Relaxed surfaces of YCaGaSe4 (Pnma)

Miller indices refer to the conventional cell with roughly a = 14.2 Å, b = 8.2 Å, c = 6.6 Å. A slab's termination, or an adsorbate's site, needn't be the most stable one. Unless it was free, the lattice is the bulk crystal's, which may come from another functional.

A (100) slab (4 Ca, 4 Ga, 16 Se and 4 Y atoms), relaxed in r2SCAN+rVV10:
28
Lattice="6.5796 0 0 0 8.3347 0 0 0 29.1509" pbc="T T F"
Se 5.11 4.484 8.611
Se 5.11 8.018 8.611
Ca 3.967 2.084 9.147
Se 1.63 6.251 9.762
Ga 3.992 6.251 9.777
Se 1.407 2.084 10.072
Y 6.574 4.321 10.992
Y 6.574 8.181 10.992
Se 4.86 2.084 12.04
Se 4.88 6.251 12.103
Ga 2.475 2.084 12.339
Se 1.514 0.178 13.406
Se 1.514 3.99 13.406
Ca 3.052 6.251 14.388
Ca 6.342 2.084 14.763
Se 4.804 4.345 15.745
Se 4.804 8.157 15.745
Ga 5.764 6.251 16.812
Se 1.59 2.084 17.048
Se 1.57 6.251 17.111
Y 3.284 0.154 18.159
Y 3.284 4.013 18.159
Se 4.697 6.251 19.079
Ga 0.702 2.084 19.374
Se 4.92 2.084 19.389
Ca 0.677 6.251 20.004
Se 1.82 0.317 20.539
Se 1.82 3.851 20.539

A (101) slab (8 Ca, 8 Ga, 32 Se and 8 Y atoms), relaxed in r2SCAN+rVV10:
56
Lattice="8.3347 0 0 0 15.731 0 0 0 27.1012" pbc="T T F"
Se 4.263 14.278 8.027
Se 8.239 14.278 8.027
Ga 6.251 15.408 8
Se 2.084 7.654 8.512
Se 6.251 7.266 8.605
Ga 2.084 9.895 9.071
Ca 6.251 4.534 9.231
Ca 6.251 12.396 9.155
Se 6.251 1.644 9.336
Se 2.084 1.828 9.634
Se 0.12 10.668 10.037
Se 4.047 10.668 10.037
Y 0.132 0.12 10.512
Y 4.036 0.12 10.512
Y 4.258 7.74 10.467
Y 8.244 7.74 10.467
Se 4.319 5.016 11.236
Se 8.184 5.016 11.236
Se 6.251 14.101 11.463
Se 2.084 14.099 11.593
Ca 2.084 3.319 12.106
Ca 2.084 11.275 12.268
Se 2.084 8.288 12.39
Se 6.251 8.124 12.467
Ga 6.251 5.688 12.562
Se 0.173 1.341 13.091
Se 3.995 1.341 13.091
Ga 2.084 15.644 13.496
Ga 6.251 13.066 13.606
Se 4.34 11.638 14.011
Se 8.162 11.638 14.011
Ga 2.084 7.291 14.539
Se 2.084 4.855 14.635
Se 6.251 4.691 14.712
Ca 6.251 1.704 14.833
Ca 6.251 9.66 14.996
Se 6.251 14.611 15.508
Se 2.084 14.609 15.639
Se 0.151 7.963 15.865
Se 4.016 7.963 15.865
Y 0.09 5.239 16.635
Y 4.077 5.239 16.635
Y 4.299 12.859 16.589
Y 8.203 12.859 16.589
Se 4.287 2.311 17.064
Se 8.215 2.311 17.064
Se 6.251 11.151 17.468
Se 2.084 11.335 17.766
Ca 2.084 0.583 17.946
Ca 2.084 8.445 17.87
Ga 6.251 3.084 18.03
Se 2.084 5.713 18.496
Se 6.251 5.325 18.589
Ga 2.084 13.302 19.102
Se 0.096 14.432 19.074
Se 4.071 14.432 19.074

A (001) slab (8 Ca, 8 Ga, 32 Se and 8 Y atoms), relaxed in r2SCAN+rVV10:
56
Lattice="8.3347 0 0 0 14.2889 0 0 0 30.4336" pbc="T T F"
Ga 6.251 13.065 8.127
Se 6.251 1.072 8.561
Se 4.276 11.955 8.578
Se 8.226 11.955 8.578
Se 2.084 1.351 8.732
Y 0.097 0.092 10.176
Y 4.071 0.092 10.176
Ca 6.251 10.698 10.331
Ca 2.084 3.523 10.45
Ga 2.084 8.464 11.304
Se 2.084 6.16 11.739
Se 6.251 13.165 11.807
Se 0.11 9.487 11.902
Se 4.058 9.487 11.902
Se 2.084 13.251 11.923
Se 6.251 5.902 11.958
Se 0.157 2.264 12.077
Se 4.01 2.264 12.077
Ga 2.084 1.127 13.026
Ca 6.251 3.435 13.512
Y 4.292 6.993 13.537
Y 8.21 6.993 13.537
Ca 2.084 10.957 13.679
Ga 6.251 13.1 14.167
Se 2.084 8.286 15.019
Se 4.354 11.942 15.141
Se 8.148 11.942 15.141
Se 6.251 1.023 15.238
Se 6.251 8.167 15.196
Se 4.354 4.798 15.293
Se 8.148 4.798 15.293
Se 2.084 1.141 15.415
Ga 6.251 5.955 16.267
Ca 2.084 3.813 16.755
Ca 6.251 10.58 16.922
Y 4.292 14.137 16.896
Y 8.21 14.137 16.896
Ga 2.084 8.272 17.407
Se 0.157 9.408 18.356
Se 4.01 9.408 18.356
Se 0.11 2.343 18.532
Se 4.058 2.343 18.532
Se 2.084 6.106 18.51
Se 6.251 13.047 18.475
Se 6.251 6.02 18.626
Se 2.084 13.304 18.694
Ga 2.084 1.319 19.13
Ca 2.084 10.667 19.983
Ca 6.251 3.554 20.103
Y 0.097 7.236 20.257
Y 4.071 7.236 20.257
Se 2.084 8.495 21.702
Se 4.276 4.811 21.856
Se 8.226 4.811 21.856
Se 6.251 8.216 21.872
Ga 6.251 5.92 22.306

A (111) slab (12 Ca, 12 Ga, 48 Se and 12 Y atoms), relaxed in r2SCAN+rVV10 with the first 35 atoms held:
84
Lattice="10.6188 0 0 4.0768 15.1935 0 0 0 29.8237" pbc="T T F"
Se 6.196 2.666 12.46
Se 12.091 14.053 12.507
Se 4.698 6.661 12.642
Ga 5.305 9.033 12.682
Se 3.19 10.188 12.668
Y 0 0 12.987
Y 2.038 7.597 12.987
Se 11.505 5.006 13.306
Ga 9.391 6.161 13.291
Se 9.998 8.532 13.331
Se 2.605 1.141 13.466
Se 8.5 12.527 13.513
Ga 10.614 13.406 14.262
Se 6.19 9.383 14.895
Se 9.738 1.716 15.09
Se 7.914 5.535 15.055
Se 4.689 13.377 15.082
Ca 6.992 2.735 15.284
Ca 1.683 3.147 15.433
Y 5.309 6.719 15.415
Ca 8.936 10.291 15.397
Y 7.348 14.316 15.415
Ca 3.627 10.703 15.546
Se 5.93 0.062 15.748
Se 11.5 11.722 15.741
Se 2.705 7.903 15.775
Se 4.428 4.055 15.935
Ga 10.623 0.032 16.568
Se 2.119 0.911 17.317
Se 8.014 12.298 17.364
Se 11.24 4.906 17.499
Ga 11.847 7.278 17.539
Se 9.732 8.432 17.525
Y 8.58 5.841 17.843
Y 10.619 13.438 17.843
Se 1.411 1.021 7.581
Se 7.25 12.047 7.743
Se 8.708 8.454 7.757
Ga 9.077 10.728 8.176
Y 6.053 9.492 8.313
Se 3.365 10.31 8.304
Se 6.422 2.786 8.449
Se 5.021 6.854 8.409
Y 3.86 1.793 8.498
Se 12.682 14.336 8.582
Ga 3.193 8.123 9.02
Ga 0.073 0.094 9.273
Se 11.978 7.214 10.148
Se 10.309 11.162 10.105
Y 7.354 0.936 10.334
Se 8.731 15.124 10.319
Se 3.15 3.576 10.442
Ca 11.043 4.393 10.533
Ca 5.81 4.795 10.46
Ca 13.129 12.18 10.46
Y 9.395 8.457 10.555
Ca 7.661 12.523 10.728
Se 9.96 1.843 10.949
Se 5.018 13.587 10.859
Se 8.532 5.819 11.041
Se 6.819 9.701 10.972
Ga 4.121 1.8 11.807
Se 7.357 3.249 18.15
Ga 5.174 4.322 18.223
Se 5.897 6.711 18.153
Se 13.144 14.794 18.312
Se 4.364 11.08 18.421
Ga 6.617 11.736 19.3
Se 2.093 7.669 19.801
Ca 4.842 8.663 19.807
Se 5.672 0.12 19.94
Ca 2.732 1.116 20.103
Se 3.824 3.834 20.075
Se 11.411 11.69 20.072
Y 11.727 4.88 20.202
Y 14.11 13.046 20.209
Ca 8.412 1.678 20.336
Ca 9.946 8.793 20.288
Se 9.235 6.053 20.573
Se 7.286 9.874 20.599
Se 6.098 13.553 20.793
Se 11.026 2.39 21.057
Ga 10.965 13.75 21.142
Se 12.789 14.537 22.289
